Relaxed structures from a DFT study of interstitial Cu at the 90° Shockley partial in Si (Fd-3m)

They can include metastable forms and reference structures, such as a clean host or a free molecule. Learned potentials proposed many of the starting structures, and made any amorphous part.

The defect in the dipole's cell (CuSi576, net moment 1 μB), relaxed in r2SCAN:
577
Lattice="18.8602 -18.9094 0.0129 21.0645 18.9094 -0.0214 0 0 15.3992" pbc="T T T"
Si 19.643 -16.151 0.018
Si 21.831 -15.35 0.019
Si 15.076 -12.989 0.014
Si 21.738 -12.993 0.013
Si 17.297 -12.198 0.016
Si 23.923 -12.165 0.012
Si 10.55 -9.859 0.016
Si 17.264 -9.834 0.012
Si 23.895 -9.825 0.008
Si 19.489 -9.052 0.011
Si 19.518 -6.692 0.011
Si 26.118 -6.708 0
Si 8.26 -5.883 0.01
Si 15.071 -5.894 0.005
Si 21.745 -5.904 0.008
Si 28.329 -5.944 0.021
Si 28.361 -3.603 0.027
Si 34.794 -3.613 -0.002
Si 15.169 -3.528 0.004
Si 21.849 -3.545 0.008
Si 3.68 -2.758 0.02
Si 17.443 -2.755 0.005
Si 24.082 -2.756 0
Si 17.741 -0.405 0.013
Si 1.087 0.396 0.028
Si 19.98 0.398 -0.005
Si 20.263 2.748 0.006
Si 34.037 2.723 -0.006
Si 7.343 2.79 0.001
Si 13.747 2.896 0.017
Si 29.335 3.429 0.03
Si 22.513 3.542 0.006
Si 15.956 3.607 0.007
Si 36.243 3.558 -0.003
Si 29.368 5.829 0.02
Si 16.017 5.942 0.01
Si 22.62 5.901 0.004
Si 18.227 6.713 0.004
Si 24.865 6.676 0.007
Si 31.609 6.653 -0.006
Si 24.894 9.044 0.003
Si 11.643 9.063 -0.009
Si 18.248 9.059 0.006
Si 13.848 9.829 0.025
Si 20.457 9.848 -0.002
Si 27.129 9.827 0.014
Si 20.422 12.204 -0.005
Si 27.104 12.203 0.001
Si 16.012 12.955 -0.004
Si 22.631 12.994 -0.005
Si 22.537 15.353 -0.008
Si 18.099 16.136 -0.009
Si 30.571 -2.873 0.144
Si 3.352 -0.399 0.08
Si 7.632 0.427 0.071
Si 13.822 12.163 0.058
Si 13.352 0.614 0.263
Si 31.082 -0.622 0.612
Si 11.138 0.617 1.255
Si 33.314 -0.59 1.624
Si 11.721 -3.423 1.806
Si 10.581 2.868 1.76
Si 16.329 -16.147 1.938
Si 18.528 -15.345 1.945
Si 18.423 -12.989 1.939
Si 25.025 -12.961 1.923
Si 13.908 -12.242 1.94
Si 20.63 -12.201 1.937
Si 13.9 -9.853 1.931
Si 20.595 -9.846 1.933
Si 27.185 -9.821 1.907
Si 16.137 -9.056 1.939
Si 29.403 -9.096 1.927
Si 9.431 -9.039 1.943
Si 22.802 -9.049 1.934
Si 29.395 -6.777 1.934
Si 16.17 -6.682 1.941
Si 22.826 -6.701 1.932
Si 9.436 -6.635 1.93
Si 18.415 -5.905 1.937
Si 25.039 -5.922 1.925
Si 11.688 -5.822 1.869
Si 25.124 -3.574 1.927
Si 4.834 -3.535 1.949
Si 18.519 -3.542 1.94
Si 33.72 -2.882 1.947
Si 20.769 -2.752 1.93
Si 14.058 -2.699 1.908
Si 27.584 -0.46 1.884
Si 21.049 -0.401 1.913
Si 23.32 0.388 1.864
Si 37.718 0.405 1.907
Si 23.625 2.737 1.918
Si 4.078 2.759 1.934
Si 16.97 2.757 1.937
Si 32.763 3.427 1.905
Si 19.196 3.547 1.933
Si 25.92 3.487 1.914
Si 6.229 3.606 1.905
Si 12.715 3.731 1.921
Si 32.728 5.842 1.922
Si 19.299 5.903 1.929
Si 25.992 5.864 1.921
Si 12.736 6.038 1.931
Si 14.951 6.741 1.935
Si 21.524 6.697 1.928
Si 8.343 6.766 1.862
Si 28.269 9.027 1.937
Si 14.953 9.069 1.945
Si 21.556 9.057 1.927
Si 23.782 9.845 1.926
Si 17.152 9.851 1.93
Si 17.115 12.195 1.928
Si 23.756 12.21 1.924
Si 19.309 12.986 1.921
Si 25.98 13.008 1.926
Si 19.213 15.335 1.912
Si 21.397 16.142 1.915
Si 21.087 18.501 1.924
Si 31.586 -6.007 2.02
Si 27.336 -2.808 1.956
Si 7.058 -2.706 1.956
Si 14.532 -0.372 2.009
Si 4.482 0.413 2.001
Si 16.75 0.403 1.961
Si 30.362 2.656 2.038
Si 28.253 6.626 1.959
Si 31.55 -3.681 2.088
Si 6.795 -0.34 2.107
Si 29.789 0.331 2.319
Cu 32.156 1.179 2.78
Si 11.237 -0.341 3.462
Si 34.293 0.338 3.711
Si 9.471 3.683 3.695
Si 26.088 -9.073 3.84
Si 12.778 -9.027 3.847
Si 12.794 -6.629 3.825
Si 24.069 -2.764 3.847
Si 10.66 -2.648 3.753
Si 24.293 -0.41 3.824
Si 36.616 -0.427 3.791
Si 1.105 0.404 3.847
Si 26.509 0.365 3.777
Si 33.976 2.72 3.849
Si 13.688 2.784 3.827
Si 22.527 3.539 3.843
Si 36.221 3.529 3.835
Si 22.631 5.903 3.847
Si 9.452 6.007 3.764
Si 24.878 6.681 3.842
Si 24.912 9.058 3.845
Si 20.413 12.194 3.848
Si 27.147 12.251 3.846
Si 22.621 12.984 3.846
Si 22.519 15.341 3.841
Si 18.116 16.136 3.838
Si 19.65 -16.147 3.87
Si 21.836 -15.344 3.871
Si 15.066 -13.011 3.86
Si 21.735 -12.994 3.863
Si 17.29 -12.215 3.862
Si 23.927 -12.197 3.858
Si 10.549 -9.864 3.863
Si 23.889 -9.854 3.856
Si 17.262 -9.849 3.859
Si 19.487 -9.062 3.858
Si 19.519 -6.703 3.857
Si 26.088 -6.746 3.85
Si 28.302 -6.043 3.856
Si 15.055 -5.868 3.864
Si 21.742 -5.908 3.856
Si 8.323 -5.803 3.864
Si 28.318 -3.737 3.866
Si 21.845 -3.553 3.852
Si 34.815 -3.602 3.885
Si 15.129 -3.491 3.869
Si 8.311 -3.388 3.854
Si 3.655 -2.767 3.865
Si 17.422 -2.742 3.866
Si 3.337 -0.407 3.87
Si 17.726 -0.392 3.921
Si 13.434 0.426 3.901
Si 19.997 0.397 3.871
Si 20.276 2.748 3.854
Si 26.986 2.694 3.875
Si 7.298 2.892 3.857
Si 15.905 3.555 3.857
Si 29.359 5.82 3.915
Si 15.994 5.908 3.859
Si 31.608 6.644 3.861
Si 18.21 6.69 3.852
Si 11.644 6.773 3.852
Si 18.237 9.041 3.85
Si 11.638 9.093 3.859
Si 13.855 9.82 3.877
Si 20.446 9.838 3.851
Si 27.151 9.858 3.853
Si 13.838 12.143 3.908
Si 16.017 12.961 3.861
Si 30.45 -2.868 4.026
Si 29.314 3.422 3.99
Si 7.706 0.602 4.123
Si 29.896 -0.617 4.535
Si 9.91 0.607 5.124
Si 27.681 -0.621 5.529
Si 10.448 2.851 5.628
Si 11.711 -3.433 5.739
Si 33.419 -0.438 5.723
Si 37.716 0.397 5.716
Si 8.358 6.746 5.714
Si 16.306 -16.156 5.788
Si 18.513 -15.357 5.794
Si 18.415 -12.999 5.79
Si 25.024 -12.946 5.796
Si 13.943 -12.203 5.785
Si 20.623 -12.209 5.789
Si 20.586 -9.854 5.786
Si 13.917 -9.828 5.77
Si 27.193 -9.831 5.76
Si 22.794 -9.063 5.78
Si 29.399 -9.067 5.794
Si 9.429 -9.045 5.79
Si 16.151 -9.047 5.781
Si 16.18 -6.68 5.778
Si 22.813 -6.717 5.781
Si 29.394 -6.745 5.802
Si 9.434 -6.644 5.786
Si 31.598 -6.001 5.842
Si 18.424 -5.906 5.78
Si 25.022 -5.948 5.776
Si 11.682 -5.83 5.763
Si 4.819 -3.553 5.78
Si 25.08 -3.614 5.778
Si 18.531 -3.548 5.779
Si 27.288 -2.901 5.77
Si 20.779 -2.753 5.778
Si 33.702 -2.799 5.792
Si 7.028 -2.709 5.771
Si 14.019 -2.694 5.818
Si 21.062 -0.404 5.789
Si 4.32 0.406 5.822
Si 16.592 0.409 5.844
Si 23.3 0.401 5.77
Si 23.601 2.75 5.779
Si 4.082 2.771 5.783
Si 16.958 2.751 5.784
Si 19.192 3.54 5.775
Si 25.874 3.524 5.779
Si 32.852 3.526 5.797
Si 6.239 3.628 5.801
Si 12.661 3.584 5.754
Si 12.705 5.929 5.762
Si 19.297 5.9 5.776
Si 25.974 5.891 5.778
Si 32.786 5.895 5.782
Si 14.917 6.697 5.784
Si 21.526 6.688 5.773
Si 28.229 6.664 5.809
Si 14.936 9.037 5.798
Si 21.556 9.048 5.773
Si 28.259 9.049 5.786
Si 17.144 9.819 5.776
Si 23.782 9.832 5.772
Si 17.119 12.162 5.773
Si 23.751 12.198 5.768
Si 19.306 12.984 5.773
Si 25.972 12.992 5.77
Si 19.217 15.34 5.77
Si 21.404 16.145 5.768
Si 21.116 18.509 5.75
Si 31.573 -3.678 5.893
Si 6.529 -0.375 5.883
Si 14.269 -0.333 5.946
Si 30.638 2.677 5.885
Si 31.235 0.372 6.165
Si 9.816 -0.373 7.309
Si 26.765 0.331 7.539
Si 10.409 -2.681 7.596
Si 24.446 -0.411 7.639
Si 34.521 0.374 7.605
Si 9.468 3.675 7.587
Si 9.443 5.997 7.641
Si 19.646 -16.15 7.719
Si 21.834 -15.349 7.72
Si 15.074 -12.995 7.715
Si 21.74 -12.992 7.714
Si 17.295 -12.202 7.717
Si 23.925 -12.163 7.712
Si 10.548 -9.86 7.718
Si 17.263 -9.837 7.712
Si 23.898 -9.821 7.708
Si 12.785 -9.051 7.697
Si 19.488 -9.053 7.711
Si 26.106 -9.04 7.685
Si 12.815 -6.665 7.674
Si 19.518 -6.692 7.711
Si 26.125 -6.701 7.7
Si 8.259 -5.882 7.71
Si 15.07 -5.895 7.705
Si 21.745 -5.903 7.707
Si 28.337 -5.933 7.722
Si 28.38 -3.588 7.729
Si 34.806 -3.635 7.691
Si 8.185 -3.509 7.698
Si 15.169 -3.529 7.704
Si 21.849 -3.544 7.708
Si 3.681 -2.759 7.721
Si 17.442 -2.755 7.704
Si 24.082 -2.754 7.7
Si 17.74 -0.405 7.712
Si 36.729 -0.412 7.664
Si 1.093 0.397 7.735
Si 19.978 0.399 7.694
Si 20.261 2.749 7.706
Si 27.023 2.691 7.666
Si 34.018 2.709 7.714
Si 7.343 2.79 7.701
Si 13.747 2.895 7.716
Si 29.331 3.432 7.742
Si 22.511 3.543 7.705
Si 15.956 3.606 7.706
Si 36.228 3.55 7.703
Si 29.363 5.83 7.72
Si 16.017 5.942 7.708
Si 22.619 5.902 7.703
Si 11.648 6.739 7.682
Si 18.228 6.712 7.703
Si 24.864 6.676 7.705
Si 31.607 6.651 7.702
Si 24.893 9.044 7.703
Si 11.643 9.061 7.69
Si 18.248 9.059 7.705
Si 13.848 9.826 7.724
Si 20.457 9.848 7.699
Si 27.129 9.828 7.713
Si 20.423 12.203 7.698
Si 27.104 12.204 7.701
Si 16.019 12.94 7.691
Si 22.631 12.993 7.695
Si 22.537 15.352 7.694
Si 18.103 16.132 7.69
Si 3.356 -0.399 7.784
Si 7.632 0.427 7.771
Si 13.824 12.159 7.756
Si 30.593 -2.855 7.853
Si 13.352 0.613 7.962
Si 31.133 -0.61 8.352
Si 11.138 0.616 8.954
Si 33.335 -0.605 9.359
Si 11.721 -3.423 9.505
Si 10.582 2.867 9.459
Si 16.328 -16.146 9.639
Si 18.529 -15.345 9.643
Si 18.425 -12.989 9.638
Si 25.026 -12.961 9.622
Si 13.898 -12.253 9.637
Si 20.632 -12.198 9.636
Si 13.894 -9.861 9.629
Si 20.598 -9.843 9.633
Si 27.187 -9.821 9.606
Si 16.133 -9.062 9.639
Si 29.404 -9.097 9.625
Si 9.43 -9.038 9.643
Si 22.806 -9.043 9.634
Si 29.398 -6.778 9.632
Si 16.166 -6.685 9.64
Si 22.832 -6.693 9.631
Si 9.435 -6.634 9.63
Si 18.413 -5.907 9.637
Si 25.047 -5.911 9.625
Si 11.687 -5.822 9.569
Si 25.136 -3.559 9.626
Si 4.834 -3.536 9.649
Si 18.517 -3.543 9.64
Si 33.744 -2.894 9.632
Si 20.767 -2.752 9.629
Si 14.058 -2.7 9.608
Si 21.045 -0.4 9.613
Si 27.605 -0.43 9.58
Si 23.316 0.39 9.564
Si 37.712 0.403 9.615
Si 23.621 2.739 9.618
Si 4.081 2.759 9.634
Si 16.969 2.757 9.636
Si 32.732 3.388 9.628
Si 19.195 3.548 9.633
Si 25.915 3.489 9.615
Si 6.231 3.607 9.605
Si 12.715 3.73 9.621
Si 32.722 5.803 9.62
Si 19.298 5.904 9.63
Si 25.989 5.866 9.621
Si 12.737 6.037 9.63
Si 14.951 6.74 9.634
Si 21.524 6.696 9.628
Si 8.344 6.766 9.562
Si 28.267 9.029 9.637
Si 14.954 9.067 9.645
Si 21.556 9.056 9.628
Si 17.153 9.849 9.631
Si 23.781 9.844 9.626
Si 17.116 12.192 9.63
Si 23.756 12.209 9.624
Si 19.308 12.988 9.623
Si 25.979 13.007 9.626
Si 19.21 15.339 9.616
Si 21.396 16.142 9.616
Si 21.084 18.501 9.626
Si 31.591 -6.012 9.719
Si 27.352 -2.788 9.655
Si 7.058 -2.706 9.656
Si 14.532 -0.372 9.709
Si 4.485 0.413 9.703
Si 16.749 0.403 9.66
Si 30.383 2.646 9.726
Si 28.25 6.629 9.658
Si 31.571 -3.688 9.785
Si 6.797 -0.34 9.808
Si 29.802 0.339 10.008
Si 11.237 -0.341 11.162
Si 34.252 0.338 11.372
Si 9.472 3.682 11.395
Si 26.088 -9.072 11.538
Si 12.777 -9.03 11.546
Si 26.09 -6.744 11.549
Si 12.793 -6.63 11.524
Si 24.071 -2.76 11.546
Si 10.66 -2.648 11.453
Si 24.292 -0.406 11.523
Si 36.565 -0.416 11.483
Si 1.105 0.404 11.546
Si 26.51 0.368 11.475
Si 33.989 2.705 11.523
Si 13.688 2.784 11.527
Si 22.525 3.539 11.545
Si 36.213 3.533 11.532
Si 22.631 5.902 11.548
Si 9.452 6.007 11.463
Si 24.878 6.681 11.544
Si 24.911 9.058 11.546
Si 20.412 12.195 11.549
Si 27.147 12.251 11.547
Si 22.62 12.984 11.547
Si 22.518 15.341 11.542
Si 18.105 16.146 11.538
Si 19.653 -16.147 11.567
Si 21.838 -15.343 11.569
Si 15.066 -13.01 11.557
Si 21.736 -12.993 11.562
Si 17.29 -12.213 11.56
Si 23.928 -12.196 11.557
Si 10.548 -9.868 11.562
Si 23.89 -9.853 11.555
Si 17.263 -9.848 11.558
Si 19.488 -9.061 11.557
Si 19.52 -6.701 11.556
Si 28.304 -6.043 11.552
Si 15.055 -5.869 11.563
Si 21.743 -5.906 11.555
Si 8.322 -5.802 11.564
Si 28.325 -3.736 11.56
Si 21.845 -3.551 11.55
Si 34.812 -3.608 11.584
Si 15.128 -3.492 11.569
Si 8.311 -3.388 11.554
Si 3.655 -2.768 11.565
Si 17.421 -2.742 11.566
Si 3.338 -0.407 11.57
Si 17.724 -0.392 11.621
Si 13.434 0.426 11.601
Si 19.995 0.397 11.572
Si 20.274 2.749 11.555
Si 26.985 2.696 11.576
Si 7.299 2.891 11.556
Si 15.905 3.556 11.557
Si 29.357 5.822 11.613
Si 15.994 5.908 11.559
Si 31.608 6.637 11.553
Si 18.209 6.692 11.554
Si 11.644 6.772 11.551
Si 18.236 9.043 11.553
Si 11.638 9.092 11.558
Si 13.856 9.816 11.577
Si 20.445 9.839 11.552
Si 27.151 9.859 11.555
Si 13.839 12.138 11.608
Si 16.016 12.959 11.564
Si 30.459 -2.873 11.717
Si 29.322 3.424 11.672
Si 7.709 0.602 11.824
Si 29.899 -0.622 12.21
Si 9.911 0.608 12.824
Si 27.692 -0.619 13.22
Si 10.449 2.852 13.328
Si 11.711 -3.433 13.439
Si 33.408 -0.425 13.405
Si 37.698 0.396 13.403
Si 8.358 6.746 13.413
Si 21.104 18.509 13.442
Si 16.309 -16.153 13.479
Si 18.515 -15.356 13.489
Si 18.415 -12.997 13.489
Si 25.024 -12.946 13.495
Si 13.943 -12.204 13.482
Si 20.624 -12.209 13.488
Si 20.587 -9.853 13.485
Si 13.916 -9.828 13.469
Si 27.193 -9.831 13.459
Si 22.795 -9.062 13.479
Si 29.398 -9.068 13.493
Si 9.43 -9.045 13.488
Si 16.151 -9.047 13.481
Si 16.18 -6.68 13.477
Si 22.814 -6.716 13.481
Si 29.393 -6.746 13.5
Si 9.435 -6.644 13.485
Si 31.597 -6.003 13.54
Si 18.425 -5.906 13.48
Si 25.023 -5.946 13.474
Si 11.682 -5.83 13.463
Si 4.819 -3.553 13.48
Si 25.082 -3.611 13.476
Si 18.531 -3.547 13.478
Si 27.29 -2.901 13.463
Si 20.78 -2.752 13.478
Si 33.695 -2.788 13.487
Si 7.028 -2.709 13.47
Si 14.019 -2.694 13.518
Si 21.064 -0.403 13.49
Si 4.322 0.407 13.521
Si 16.591 0.409 13.545
Si 23.303 0.401 13.472
Si 4.082 2.771 13.482
Si 16.957 2.751 13.484
Si 23.602 2.751 13.48
Si 19.192 3.54 13.477
Si 25.876 3.523 13.481
Si 32.86 3.515 13.477
Si 6.239 3.628 13.5
Si 12.662 3.585 13.454
Si 12.705 5.93 13.462
Si 19.297 5.899 13.477
Si 25.975 5.89 13.48
Si 32.786 5.887 13.472
Si 14.917 6.698 13.485
Si 21.525 6.688 13.473
Si 28.231 6.663 13.509
Si 14.936 9.038 13.5
Si 21.556 9.048 13.473
Si 28.259 9.049 13.487
Si 17.142 9.823 13.48
Si 23.782 9.833 13.472
Si 17.115 12.168 13.478
Si 23.751 12.198 13.468
Si 19.303 12.989 13.472
Si 25.972 12.992 13.47
Si 19.211 15.346 13.466
Si 21.401 16.146 13.467
Si 31.571 -3.682 13.59
Si 6.53 -0.374 13.582
Si 14.268 -0.333 13.646
Si 30.639 2.68 13.576
Si 31.218 0.371 13.845
Si 9.817 -0.373 15.009
Si 26.774 0.324 15.236
Si 10.409 -2.681 15.296
Si 24.453 -0.414 15.34
Si 34.52 0.387 15.286
Si 9.467 3.676 15.287
Si 9.443 5.998 15.341
Si 12.787 -9.049 15.397
Si 26.102 -9.045 15.384
Si 12.816 -6.664 15.374
Si 8.186 -3.509 15.398
Si 36.724 -0.41 15.361
Si 27.027 2.683 15.366
Si 11.647 6.741 15.382
